Relaxed structures from a DFT study of an adlayer of CO on Al-terminated θ-CuAl2(001)

They can include metastable forms and reference structures, such as a clean host or a free molecule. Learned potentials proposed many of the starting structures, and made any amorphous part.

A slab (Al64C17Cu24O17), relaxed in rev-vdW-DF2 with the first 48 atoms held:
122
Lattice="12.0884 0 0 0 12.0884 0 0 0 25" pbc="T T F"
Al 3.979 0.957 6
Al 10.023 0.957 6
Al 0.957 2.065 6
Al 7.001 2.065 6
Al 5.088 3.979 6
Al 11.132 3.979 6
Al 2.065 5.088 6
Al 8.11 5.088 6
Al 3.979 7.001 6
Al 10.023 7.001 6
Al 0.957 8.11 6
Al 7.001 8.11 6
Al 5.088 10.023 6
Al 11.132 10.023 6
Al 2.065 11.132 6
Al 8.11 11.132 6
Cu 0 0 7.218
Cu 6.044 0 7.218
Cu 3.022 3.022 7.218
Cu 9.066 3.022 7.218
Cu 0 6.044 7.218
Cu 6.044 6.044 7.218
Cu 3.022 9.066 7.218
Cu 9.066 9.066 7.218
Al 2.065 0.957 8.435
Al 8.11 0.957 8.435
Al 5.088 2.065 8.435
Al 11.132 2.065 8.435
Al 0.957 3.979 8.435
Al 7.001 3.979 8.435
Al 3.979 5.088 8.435
Al 10.023 5.088 8.435
Al 2.065 7.001 8.435
Al 8.11 7.001 8.435
Al 5.088 8.11 8.435
Al 11.132 8.11 8.435
Al 0.957 10.023 8.435
Al 7.001 10.023 8.435
Al 3.979 11.132 8.435
Al 10.023 11.132 8.435
Cu 0 0 9.653
Cu 6.044 0 9.653
Cu 3.022 3.022 9.653
Cu 9.066 3.022 9.653
Cu 0 6.044 9.653
Cu 6.044 6.044 9.653
Cu 3.022 9.066 9.653
Cu 9.066 9.066 9.653
Al 6.921 8.215 10.559
Al 6.977 2.1 10.675
Al 9.969 6.898 10.699
Al 4 0.951 10.821
Al 11.156 3.882 10.822
Al 5.053 4.056 10.828
Al 4.09 7.029 10.837
Al 4.986 10.194 10.826
Al 10.06 0.949 10.915
Al 1.056 1.986 10.923
Al 8.012 4.883 10.934
Al 1.01 8.031 10.868
Al 11.137 9.946 10.944
Al 2.019 11.11 10.876
Al 8.154 11.079 10.884
Al 1.99 5.168 11.03
C 2.414 6.981 11.921
Cu 3.134 9.064 12.026
Cu 6.137 0.015 12.094
Cu 3.087 3.072 12.053
Cu 6.138 6.064 12.143
Cu 0.018 12.071 12.106
Cu 11.911 5.815 12.199
Cu 9.064 8.891 12.203
Cu 9.206 2.934 12.304
C 7.051 8.039 12.495
C 7.304 1.869 12.602
C 10.199 7.043 12.671
C 10.465 1.182 12.93
O 6.276 9.056 13.31
O 6.331 2.706 13.459
Al 2.194 1.036 13.627
Al 4.814 1.726 13.626
O 9.292 6.161 13.579
Al 1.355 9.911 13.591
Al 7.239 4.229 13.738
Al 7.437 10.431 13.659
Al 10.53 10.668 13.722
O 9.558 0.094 13.784
Al 2.046 6.913 13.88
C 3.152 2.76 14.016
C 4.97 6.512 13.952
O 0.693 8.328 14.03
C 3.178 9.469 14.035
C 0.246 11.373 14.03
Al 10.502 4.844 14.148
C 0.533 5.512 14.116
Al 7.88 7.184 14.051
Al 4.792 8.429 14.081
C 5.655 12.035 14.055
Al 8.152 1.107 14.168
O 3.797 5.839 14.206
Al 11.181 7.705 14.235
C 8.755 9.037 14.315
Al 11.566 1.924 14.438
Al 3.924 11.233 14.406
C 8.98 3.617 14.451
C 6.141 5.901 14.453
O 0.699 0.529 14.66
O 10.15 9.172 14.818
O 7.023 11.875 14.779
Al 1.395 3.829 14.92
O 3.095 8.205 14.851
Al 3.947 4.259 15.093
O 5.854 4.654 15.116
O 11.47 6.105 15.106
O 8.832 2.428 15.169
O 2.567 4.341 16.15
C 5.427 8.911 16.062
C 10.778 1.462 16.328
C 3.337 11.724 16.295
O 2.867 0.067 17.245
O 5.681 9.046 17.163
O 10.553 1.467 17.447

A slab (Al64C17Cu24O17), relaxed in rev-vdW-DF2 with the first 48 atoms held:
122
Lattice="12.0884 0 0 0 12.0884 0 0 0 25" pbc="T T F"
Al 3.979 0.957 6
Al 10.023 0.957 6
Al 0.957 2.065 6
Al 7.001 2.065 6
Al 5.088 3.979 6
Al 11.132 3.979 6
Al 2.065 5.088 6
Al 8.11 5.088 6
Al 3.979 7.001 6
Al 10.023 7.001 6
Al 0.957 8.11 6
Al 7.001 8.11 6
Al 5.088 10.023 6
Al 11.132 10.023 6
Al 2.065 11.132 6
Al 8.11 11.132 6
Cu 0 0 7.218
Cu 6.044 0 7.218
Cu 3.022 3.022 7.218
Cu 9.066 3.022 7.218
Cu 0 6.044 7.218
Cu 6.044 6.044 7.218
Cu 3.022 9.066 7.218
Cu 9.066 9.066 7.218
Al 2.065 0.957 8.435
Al 8.11 0.957 8.435
Al 5.088 2.065 8.435
Al 11.132 2.065 8.435
Al 0.957 3.979 8.435
Al 7.001 3.979 8.435
Al 3.979 5.088 8.435
Al 10.023 5.088 8.435
Al 2.065 7.001 8.435
Al 8.11 7.001 8.435
Al 5.088 8.11 8.435
Al 11.132 8.11 8.435
Al 0.957 10.023 8.435
Al 7.001 10.023 8.435
Al 3.979 11.132 8.435
Al 10.023 11.132 8.435
Cu 0 0 9.653
Cu 6.044 0 9.653
Cu 3.022 3.022 9.653
Cu 9.066 3.022 9.653
Cu 0 6.044 9.653
Cu 6.044 6.044 9.653
Cu 3.022 9.066 9.653
Cu 9.066 9.066 9.653
Al 0.845 8.232 10.602
Al 6.873 8.227 10.561
Al 6.969 2.132 10.7
Al 3.904 6.902 10.695
Al 10.036 0.958 10.824
Al 0.975 2.105 10.827
Al 8.05 5.022 10.794
Al 9.959 6.942 10.756
Al 2.12 11.197 10.787
Al 4.073 1.019 10.923
Al 5.062 4.088 10.864
Al 11.109 4.056 10.914
Al 1.878 4.952 10.898
Al 4.899 10.245 10.898
Al 10.883 10.239 10.93
Al 8.104 11.077 10.88
Cu 6.199 0.044 12.136
Cu 0.13 0.09 12.079
Cu 3.071 3.061 12.063
Cu 3.041 8.975 12.118
Cu 9.222 3.01 12.235
Cu 6.019 6.126 12.245
Cu 12.068 6.186 12.211
Cu 8.999 8.942 12.185
C 1.156 8.089 12.541
C 7.011 8.06 12.507
C 7.37 1.971 12.634
C 4.152 6.958 12.696
C 10.219 7.191 12.723
C 10.438 1.264 12.79
Al 7.494 4.336 13.436
O 6.207 9.013 13.368
O 0.374 9.145 13.416
O 3.207 6.068 13.488
Al 2.294 1.044 13.597
O 6.415 2.861 13.597
Al 1.646 10.446 13.567
O 9.649 0.293 13.734
Al 5.009 1.744 13.671
O 9.375 6.287 13.674
Al 7.299 10.473 13.71
Al 10.732 10.953 13.712
Al 1.269 4.195 13.884
Al 4.207 4.625 13.899
Al 11.643 2.27 13.97
C 3.339 2.716 14.031
Al 10.504 4.853 13.971
Al 4.695 8.282 14.03
Al 1.83 7.106 14.101
Al 7.918 7.321 14.114
Al 11.159 8.154 14.103
Al 8.179 1.178 14.201
C 0.386 11.745 14.158
C 5.765 12.043 14.155
C 6.528 5.835 14.344
C 8.738 9.201 14.258
C 3.208 9.526 14.284
C 0.156 5.706 14.393
C 9.054 3.648 14.501
Al 4.057 11.254 14.639
O 0.734 0.981 14.653
O 10.124 9.529 14.762
O 2.813 3.872 14.885
O 7.143 11.943 14.882
O 5.432 5.373 15.01
O 2.954 8.242 15.015
O 0.194 7.049 15.052
O 8.805 2.524 15.217
C 5.514 7.861 15.909
C 10.979 2.395 16
C 3.377 11.929 16.427
O 5.804 7.741 17.006
O 10.997 2.605 17.12
O 2.809 0.284 17.319

A slab (Al64C20Cu24O20), relaxed in rev-vdW-DF2 with the first 48 atoms held:
128
Lattice="12.0884 0 0 0 12.0884 0 0 0 25" pbc="T T F"
Al 3.979 0.957 6
Al 10.023 0.957 6
Al 0.957 2.065 6
Al 7.001 2.065 6
Al 5.088 3.979 6
Al 11.132 3.979 6
Al 2.065 5.088 6
Al 8.11 5.088 6
Al 3.979 7.001 6
Al 10.023 7.001 6
Al 0.957 8.11 6
Al 7.001 8.11 6
Al 5.088 10.023 6
Al 11.132 10.023 6
Al 2.065 11.132 6
Al 8.11 11.132 6
Cu 0 0 7.218
Cu 6.044 0 7.218
Cu 3.022 3.022 7.218
Cu 9.066 3.022 7.218
Cu 0 6.044 7.218
Cu 6.044 6.044 7.218
Cu 3.022 9.066 7.218
Cu 9.066 9.066 7.218
Al 2.065 0.957 8.435
Al 8.11 0.957 8.435
Al 5.088 2.065 8.435
Al 11.132 2.065 8.435
Al 0.957 3.979 8.435
Al 7.001 3.979 8.435
Al 3.979 5.088 8.435
Al 10.023 5.088 8.435
Al 2.065 7.001 8.435
Al 8.11 7.001 8.435
Al 5.088 8.11 8.435
Al 11.132 8.11 8.435
Al 0.957 10.023 8.435
Al 7.001 10.023 8.435
Al 3.979 11.132 8.435
Al 10.023 11.132 8.435
Cu 0 0 9.653
Cu 6.044 0 9.653
Cu 3.022 3.022 9.653
Cu 9.066 3.022 9.653
Cu 0 6.044 9.653
Cu 6.044 6.044 9.653
Cu 3.022 9.066 9.653
Cu 9.066 9.066 9.653
Al 8.19 5.189 10.634
Al 10.041 0.943 10.746
Al 5.116 3.885 10.695
Al 7.052 2.023 10.792
Al 0.933 2.069 10.779
Al 3.934 7.051 10.839
Al 0.999 8.131 10.821
Al 11.095 10.009 10.85
Al 2.033 11.123 10.783
Al 8.191 11.09 10.763
Al 11.152 4.035 10.854
Al 2.017 5.111 10.89
Al 10.074 7.095 10.892
Al 7.045 8.121 10.873
Al 5.12 10.115 10.872
Al 4.072 0.988 10.989
Cu 9.127 3.038 12.001
Cu 3.135 9.24 12.143
Cu 12.059 11.993 12.128
Cu 6.351 12.077 12.14
Cu 2.916 3.059 12.232
Cu 5.72 5.967 12.159
Cu 0.018 6.153 12.176
Cu 9.378 9.091 12.641
C 4.727 3.981 12.68
Al 7.021 4.09 12.832
C 7.564 8.321 12.845
C 3.421 1.182 12.92
C 10.398 7.051 12.909
C 10.999 10.322 12.894
Al 8.492 0.921 13.146
Al 11.179 2.051 13.078
Al 2.001 7.296 13.301
Al 4.903 8.003 13.314
Al 4.158 11.347 13.307
Al 0.769 4.125 13.417
Al 1.555 1.041 13.499
Al 3.533 5.281 13.509
Al 7.766 6.501 13.492
Al 7.394 10.379 13.476
O 9.514 6.042 13.626
O 12.059 9.506 13.63
O 5.613 3.3 13.656
Al 1.583 10.359 13.654
O 6.436 8.878 13.816
C 8.451 3.351 13.949
Al 5.997 1.591 14.066
O 4.268 1.024 14.152
Al 10.104 4.403 14.222
Al 11.303 8.036 14.32
Al 10.295 11.375 14.406
O 7.863 2.135 14.487
C 10.688 1.25 15.009
C 4.153 7.585 15.126
C 8.342 11.199 15.104
C 0.842 7.258 15.221
C 4.742 10.642 15.166
C 0.865 3.915 15.395
C 3.768 4.593 15.429
C 1.71 0.877 15.492
C 7.23 6.199 15.469
C 1.876 9.866 15.615
C 9.975 8.732 15.723
O 10.442 1.854 16.012
O 7.855 11.706 16.098
C 6.007 1.44 16.197
C 10.22 4.975 16.227
O 1.245 6.752 16.222
C 11.259 10.877 16.158
O 4.006 7.475 16.274
O 4.897 10.472 16.293
O 0.931 3.745 16.538
O 3.877 4.34 16.539
O 6.742 5.921 16.468
O 1.805 0.826 16.637
O 9.268 8.475 16.61
O 2.193 9.864 16.724
O 5.947 1.546 17.323
O 10.577 5.054 17.311
O 11.35 11.095 17.291

A slab (Al64C20Cu24O20), relaxed in rev-vdW-DF2 with the first 48 atoms held:
128
Lattice="12.0884 0 0 0 12.0884 0 0 0 25" pbc="T T F"
Al 3.979 0.957 6
Al 10.023 0.957 6
Al 0.957 2.065 6
Al 7.001 2.065 6
Al 5.088 3.979 6
Al 11.132 3.979 6
Al 2.065 5.088 6
Al 8.11 5.088 6
Al 3.979 7.001 6
Al 10.023 7.001 6
Al 0.957 8.11 6
Al 7.001 8.11 6
Al 5.088 10.023 6
Al 11.132 10.023 6
Al 2.065 11.132 6
Al 8.11 11.132 6
Cu 0 0 7.218
Cu 6.044 0 7.218
Cu 3.022 3.022 7.218
Cu 9.066 3.022 7.218
Cu 0 6.044 7.218
Cu 6.044 6.044 7.218
Cu 3.022 9.066 7.218
Cu 9.066 9.066 7.218
Al 2.065 0.957 8.435
Al 8.11 0.957 8.435
Al 5.088 2.065 8.435
Al 11.132 2.065 8.435
Al 0.957 3.979 8.435
Al 7.001 3.979 8.435
Al 3.979 5.088 8.435
Al 10.023 5.088 8.435
Al 2.065 7.001 8.435
Al 8.11 7.001 8.435
Al 5.088 8.11 8.435
Al 11.132 8.11 8.435
Al 0.957 10.023 8.435
Al 7.001 10.023 8.435
Al 3.979 11.132 8.435
Al 10.023 11.132 8.435
Cu 0 0 9.653
Cu 6.044 0 9.653
Cu 3.022 3.022 9.653
Cu 9.066 3.022 9.653
Cu 0 6.044 9.653
Cu 6.044 6.044 9.653
Cu 3.022 9.066 9.653
Cu 9.066 9.066 9.653
Al 10.018 0.922 10.712
Al 6.935 8.198 10.693
Al 11.167 9.963 10.701
Al 2.143 11.217 10.746
Al 8.106 11.158 10.72
Al 0.999 2.022 10.806
Al 6.988 2.064 10.777
Al 5.057 3.994 10.766
Al 11.153 3.972 10.826
Al 2.104 5.132 10.843
Al 8.129 5.154 10.759
Al 4.011 7.072 10.825
Al 1.047 8.052 10.806
Al 5.012 10.17 10.854
Al 10.152 7.011 10.993
Al 4.047 1.15 11.168
Cu 6.208 0.04 12.135
Cu 9.029 3.11 12.055
Cu 6.092 6.091 12.096
Cu 0.044 11.961 12.075
Cu 0.112 6.022 12.195
Cu 3.053 9.197 12.168
Cu 9.191 9.457 12.319
Cu 2.928 3.169 12.415
C 7.498 8.493 12.59
C 11.008 10.326 12.702
C 4.817 4.051 12.788
C 1.785 4.912 12.87
Al 8.405 0.91 12.99
Al 11.105 1.938 12.978
C 10.521 6.735 13.072
C 3.433 1.286 13.221
Al 8.433 6.864 13.243
Al 3.99 11.348 13.178
Al 1.785 7.432 13.432
Al 4.909 8.205 13.361
O 11.938 9.389 13.441
O 5.82 3.287 13.494
Al 1.496 1.051 13.587
Al 1.407 10.338 13.601
Al 7.326 10.605 13.614
O 6.538 8.959 13.667
Al 7.106 4.549 13.752
O 9.755 5.661 13.806
O 2.603 5.823 13.766
Al 0.621 3.749 13.94
Al 4.377 5.632 13.871
C 8.499 3.208 14.033
Al 5.984 1.62 14.143
Al 10.032 11.235 14.183
O 4.212 1.434 14.38
O 7.857 1.957 14.447
Al 10.964 8.178 14.411
Al 10.152 4.076 14.617
C 10.625 0.994 14.872
C 0.547 7.366 15.247
C 4.348 11.089 15.194
C 8.514 7.516 15.251
C 4.433 8.145 15.334
C 5.814 5.356 15.377
C 1.459 0.714 15.562
C 1.557 9.784 15.57
C 7.323 10.926 15.598
C 10.259 9.747 15.703
O 10.466 1.676 15.861
C 1.209 3.734 15.861
O 0.898 6.705 16.178
C 6.005 1.669 16.282
O 8.122 7.662 16.329
O 4.29 11.056 16.348
O 5.978 5.6 16.518
O 4.231 7.985 16.461
C 10.248 4.633 16.621
O 1.502 0.608 16.707
O 1.807 9.813 16.697
O 7.476 11.022 16.74
O 10.031 9.787 16.864
O 1.36 3.651 16.996
O 6.137 1.567 17.405
O 10.633 4.692 17.695

A slab (Al64C20Cu24O20), relaxed in rev-vdW-DF2 with the first 48 atoms held:
128
Lattice="12.0884 0 0 0 12.0884 0 0 0 25" pbc="T T F"
Al 3.979 0.957 6
Al 10.023 0.957 6
Al 0.957 2.065 6
Al 7.001 2.065 6
Al 5.088 3.979 6
Al 11.132 3.979 6
Al 2.065 5.088 6
Al 8.11 5.088 6
Al 3.979 7.001 6
Al 10.023 7.001 6
Al 0.957 8.11 6
Al 7.001 8.11 6
Al 5.088 10.023 6
Al 11.132 10.023 6
Al 2.065 11.132 6
Al 8.11 11.132 6
Cu 0 0 7.218
Cu 6.044 0 7.218
Cu 3.022 3.022 7.218
Cu 9.066 3.022 7.218
Cu 0 6.044 7.218
Cu 6.044 6.044 7.218
Cu 3.022 9.066 7.218
Cu 9.066 9.066 7.218
Al 2.065 0.957 8.435
Al 8.11 0.957 8.435
Al 5.088 2.065 8.435
Al 11.132 2.065 8.435
Al 0.957 3.979 8.435
Al 7.001 3.979 8.435
Al 3.979 5.088 8.435
Al 10.023 5.088 8.435
Al 2.065 7.001 8.435
Al 8.11 7.001 8.435
Al 5.088 8.11 8.435
Al 11.132 8.11 8.435
Al 0.957 10.023 8.435
Al 7.001 10.023 8.435
Al 3.979 11.132 8.435
Al 10.023 11.132 8.435
Cu 0 0 9.653
Cu 6.044 0 9.653
Cu 3.022 3.022 9.653
Cu 9.066 3.022 9.653
Cu 0 6.044 9.653
Cu 6.044 6.044 9.653
Cu 3.022 9.066 9.653
Cu 9.066 9.066 9.653
Al 10.016 0.92 10.712
Al 6.934 8.191 10.693
Al 11.17 9.96 10.702
Al 2.147 11.218 10.748
Al 8.104 11.157 10.721
Al 1.004 2.02 10.809
Al 6.988 2.063 10.777
Al 5.054 3.992 10.761
Al 11.156 3.969 10.824
Al 2.101 5.129 10.847
Al 8.125 5.152 10.76
Al 4.008 7.07 10.823
Al 1.049 8.05 10.811
Al 5.013 10.167 10.853
Al 10.149 7.007 10.986
Al 4.043 1.149 11.175
Cu 6.204 0.041 12.135
Cu 9.03 3.11 12.054
Cu 6.077 6.08 12.095
Cu 0.045 11.959 12.075
Cu 0.11 6.021 12.195
Cu 3.053 9.188 12.17
Cu 9.194 9.461 12.32
Cu 2.933 3.17 12.408
C 7.501 8.498 12.586
C 11.008 10.325 12.703
C 4.822 4.055 12.784
C 1.783 4.911 12.876
Al 8.399 0.914 12.989
Al 11.107 1.939 12.972
C 10.516 6.73 13.063
C 3.433 1.284 13.236
Al 8.431 6.864 13.235
Al 3.987 11.341 13.174
Al 1.776 7.43 13.447
Al 4.91 8.197 13.363
O 5.827 3.288 13.483
O 11.932 9.387 13.45
Al 1.493 1.049 13.594
Al 1.404 10.333 13.597
Al 7.327 10.604 13.611
Al 7.11 4.549 13.749
O 6.538 8.958 13.661
O 9.755 5.658 13.802
O 2.602 5.821 13.771
Al 0.622 3.744 13.943
Al 4.375 5.625 13.882
C 8.5 3.207 14.033
Al 5.981 1.628 14.151
Al 10.034 11.247 14.178
O 4.209 1.453 14.39
O 7.855 1.957 14.447
Al 10.935 8.182 14.407
Al 10.154 4.073 14.615
C 10.628 1.005 14.867
C 0.504 7.336 15.239
C 8.543 7.533 15.24
C 4.349 11.116 15.199
C 4.463 8.149 15.344
C 5.821 5.35 15.377
C 1.592 9.731 15.548
C 1.433 0.662 15.558
C 7.303 10.925 15.595
C 10.255 9.769 15.702
O 10.466 1.688 15.854
C 1.213 3.694 15.863
O 0.834 6.648 16.159
C 5.998 1.691 16.29
O 8.138 7.676 16.316
O 4.283 11.075 16.352
O 5.994 5.593 16.518
O 4.288 7.995 16.475
C 10.24 4.608 16.627
O 1.47 0.543 16.703
O 1.84 9.744 16.676
O 7.453 11.022 16.737
O 10.029 9.808 16.864
O 1.365 3.589 16.997
O 6.127 1.572 17.412
O 10.61 4.64 17.707

A slab (Al64C20Cu24O20), relaxed in rev-vdW-DF2 with the first 48 atoms held:
128
Lattice="12.0884 0 0 0 12.0884 0 0 0 25" pbc="T T F"
Al 3.979 0.957 6
Al 10.023 0.957 6
Al 0.957 2.065 6
Al 7.001 2.065 6
Al 5.088 3.979 6
Al 11.132 3.979 6
Al 2.065 5.088 6
Al 8.11 5.088 6
Al 3.979 7.001 6
Al 10.023 7.001 6
Al 0.957 8.11 6
Al 7.001 8.11 6
Al 5.088 10.023 6
Al 11.132 10.023 6
Al 2.065 11.132 6
Al 8.11 11.132 6
Cu 0 0 7.218
Cu 6.044 0 7.218
Cu 3.022 3.022 7.218
Cu 9.066 3.022 7.218
Cu 0 6.044 7.218
Cu 6.044 6.044 7.218
Cu 3.022 9.066 7.218
Cu 9.066 9.066 7.218
Al 2.065 0.957 8.435
Al 8.11 0.957 8.435
Al 5.088 2.065 8.435
Al 11.132 2.065 8.435
Al 0.957 3.979 8.435
Al 7.001 3.979 8.435
Al 3.979 5.088 8.435
Al 10.023 5.088 8.435
Al 2.065 7.001 8.435
Al 8.11 7.001 8.435
Al 5.088 8.11 8.435
Al 11.132 8.11 8.435
Al 0.957 10.023 8.435
Al 7.001 10.023 8.435
Al 3.979 11.132 8.435
Al 10.023 11.132 8.435
Cu 0 0 9.653
Cu 6.044 0 9.653
Cu 3.022 3.022 9.653
Cu 9.066 3.022 9.653
Cu 0 6.044 9.653
Cu 6.044 6.044 9.653
Cu 3.022 9.066 9.653
Cu 9.066 9.066 9.653
Al 8.182 5.173 10.609
Al 5.106 3.882 10.689
Al 11.174 9.916 10.682
Al 10.04 0.93 10.761
Al 7.047 2.029 10.786
Al 0.95 2.052 10.799
Al 11.173 4.008 10.837
Al 3.928 7.032 10.806
Al 1.072 8.024 10.823
Al 7.037 8.127 10.846
Al 5.09 10.09 10.831
Al 8.162 11.089 10.788
Al 2.108 11.187 10.765
Al 2.011 5.084 10.905
Al 10.062 7.083 10.854
Al 4.06 1.022 11.111
Cu 9.201 3.024 12.034
Cu 3.046 9.193 12.134
Cu 6.267 0.011 12.165
Cu 2.926 3.013 12.245
Cu 5.696 5.972 12.167
Cu 12.048 6.116 12.201
Cu 12.06 11.92 12.164
C 4.745 3.982 12.675
Cu 9.328 9.063 12.697
C 11.125 10.043 12.688
Al 7.078 4.122 12.824
C 7.495 8.36 12.824
C 10.28 7.066 12.886
Al 8.351 0.978 13.107
Al 4.01 11.255 13.134
C 3.451 1.166 13.166
Al 11.095 1.951 13.261
Al 0.797 4.035 13.284
Al 1.986 7.226 13.299
Al 4.813 8.004 13.347
O 9.35 6.034 13.442
Al 1.515 1.044 13.534
Al 3.597 5.29 13.55
Al 7.374 10.451 13.517
O 5.669 3.34 13.621
Al 7.632 6.563 13.56
O 12.008 9.305 13.608
O 6.353 8.957 13.711
Al 1.46 10.292 13.677
Al 10.104 11.345 13.766
C 8.483 3.382 13.978
Al 10.132 4.512 14.14
Al 5.94 1.646 14.165
O 4.192 1.336 14.361
Al 11.325 7.77 14.395
O 7.885 2.166 14.515
C 4.413 10.982 15.123
C 10.791 2.392 15.238
C 1.215 4.045 15.244
C 1.076 7.352 15.265
C 4.315 7.895 15.294
C 1.521 0.845 15.524
C 4.145 4.926 15.482
C 7.682 10.766 15.485
C 7.33 6.544 15.585
C 10.835 11.415 15.635
C 10.825 5.781 15.722
C 1.624 9.895 15.671
C 10.201 8.621 15.892
C 6.094 1.489 16.257
O 1.482 6.929 16.303
O 4.494 10.89 16.272
O 10.834 2.378 16.403
O 1.347 3.922 16.385
O 4.174 7.852 16.439
O 4.3 4.831 16.613
O 7.814 10.916 16.624
O 1.541 0.835 16.674
O 7.077 6.462 16.7
O 1.853 9.999 16.798
O 10.87 11.601 16.775
O 11.059 5.643 16.86
O 9.791 8.658 16.971
O 6.295 1.307 17.36

A slab (Al64C24Cu24O24), relaxed in rev-vdW-DF2 with the first 48 atoms held:
136
Lattice="12.0884 0 0 0 12.0884 0 0 0 25" pbc="T T F"
Al 3.979 0.957 6
Al 10.023 0.957 6
Al 0.957 2.065 6
Al 7.001 2.065 6
Al 5.088 3.979 6
Al 11.132 3.979 6
Al 2.065 5.088 6
Al 8.11 5.088 6
Al 3.979 7.001 6
Al 10.023 7.001 6
Al 0.957 8.11 6
Al 7.001 8.11 6
Al 5.088 10.023 6
Al 11.132 10.023 6
Al 2.065 11.132 6
Al 8.11 11.132 6
Cu 0 0 7.218
Cu 6.044 0 7.218
Cu 3.022 3.022 7.218
Cu 9.066 3.022 7.218
Cu 0 6.044 7.218
Cu 6.044 6.044 7.218
Cu 3.022 9.066 7.218
Cu 9.066 9.066 7.218
Al 2.065 0.957 8.435
Al 8.11 0.957 8.435
Al 5.088 2.065 8.435
Al 11.132 2.065 8.435
Al 0.957 3.979 8.435
Al 7.001 3.979 8.435
Al 3.979 5.088 8.435
Al 10.023 5.088 8.435
Al 2.065 7.001 8.435
Al 8.11 7.001 8.435
Al 5.088 8.11 8.435
Al 11.132 8.11 8.435
Al 0.957 10.023 8.435
Al 7.001 10.023 8.435
Al 3.979 11.132 8.435
Al 10.023 11.132 8.435
Cu 0 0 9.653
Cu 6.044 0 9.653
Cu 3.022 3.022 9.653
Cu 9.066 3.022 9.653
Cu 0 6.044 9.653
Cu 6.044 6.044 9.653
Cu 3.022 9.066 9.653
Cu 9.066 9.066 9.653
Al 6.983 2.084 10.723
Al 0.926 2.158 10.711
Al 5.092 4.002 10.723
Al 11.109 4.042 10.748
Al 5.107 9.972 10.744
Al 3.975 0.855 10.792
Al 9.98 0.943 10.8
Al 2.01 5.066 10.848
Al 9.966 6.972 10.841
Al 7.085 8.047 10.778
Al 0.866 8.155 10.774
Al 11.118 10.12 10.782
Al 8.048 5.026 10.892
Al 4.031 7.005 10.901
Al 1.981 10.998 10.912
Al 8.067 11.091 10.871
Cu 0.01 0.283 12.146
Cu 3.004 2.791 12.154
Cu 9.005 2.93 12.172
Cu 5.983 6.119 12.182
Cu 2.869 8.715 12.17
Cu 9.188 9.072 12.163
Cu 6.076 0.173 12.295
Cu 11.992 6.217 12.251
C 1.224 1.944 12.714
C 7.25 1.961 12.729
C 5.46 10.404 12.69
C 4.284 1.166 12.823
C 10.329 1.327 12.797
C 1.098 7.904 12.793
Al 3.807 4.917 12.922
C 10.257 7.267 12.922
Al 9.971 4.993 13.035
C 4.356 7.422 13.022
Al 10.437 11.034 13.256
Al 7.737 7.302 13.363
Al 3.598 10.628 13.379
O 0.46 2.882 13.545
O 6.447 2.856 13.531
O 6.207 9.518 13.548
O 3.462 0.305 13.67
O 0.385 8.841 13.704
O 9.573 0.436 13.753
Al 7.02 4.529 13.845
O 9.253 6.435 13.801
O 3.552 6.423 13.86
Al 7.812 0.534 13.973
Al 1.715 0.553 13.986
Al 4.719 2.675 14.016
Al 7.889 10.015 13.953
Al 10.824 2.75 14.053
Al 1.795 6.628 14.068
Al 10.761 8.618 14.244
Al 1.226 4.233 14.377
Al 5.151 8.371 14.562
Al 1.192 10.186 14.562
C 11.331 4.641 15.057
C 5.404 4.494 15.207
C 6.833 7.471 15.321
C 11.361 10.657 15.261
C 4.517 10.19 15.395
C 8.198 3.945 15.542
C 7.602 1.218 15.898
C 4.109 2.041 15.887
O 10.91 5.4 15.886
C 8.097 9.876 15.929
C 1.577 0.931 15.969
C 10.986 2.16 16.006
C 1.486 6.952 16.074
O 10.887 11.354 16.126
C 1.765 3.604 16.212
O 4.932 5.003 16.162
C 10.89 8.103 16.189
O 4.638 11.028 16.21
O 7.279 7 16.322
C 4.223 7.804 16.333
C 1.645 9.549 16.43
O 8.477 4.253 16.619
O 7.491 1.163 17.04
O 4.336 1.932 17.015
O 1.52 0.705 17.105
O 10.771 2.172 17.136
O 8.265 10.032 17.058
O 1.405 6.627 17.181
O 10.656 8.109 17.314
O 1.908 3.727 17.35
O 4.315 7.654 17.47
O 1.742 9.688 17.571
